Relaxed crystal structures

Ni4TeO8 (P-1), relaxed in r2SCAN+U:
{"group": "P-1", "cell": {"a": 5.885, "b": 5.914, "c": 5.8, "alpha": 59.73, "beta": 62.6, "gamma": 60.3}, "sites": [["Ni", "1a", 0, 0, 0], ["Ni", "1c", 0, 0.5, 0], ["Ni", "1b", 0, 0, 0.5], ["Ni", "1e", 0.5, 0.5, 0], ["Te", "1d", 0.5, 0, 0], ["O", "2i", 0.8092, 0.2491, 0.1932], ["O", "2i", 0.2825, 0.7636, 0.235], ["O", "2i", 0.2411, 0.2113, 0.7856], ["O", "2i", 0.2579, 0.2477, 0.2142]]}

Ni2TeO6 (P312), relaxed in r2SCAN+U:
{"group": "P312", "cell": {"a": 5.084, "c": 4.878}, "sites": [["Te", "1a", 0, 0, 0], ["Ni", "1c", "1/3", "2/3", 0], ["Ni", "1e", "2/3", "1/3", 0], ["O", "6l", 0.3176, 0.342, 0.2032]]}
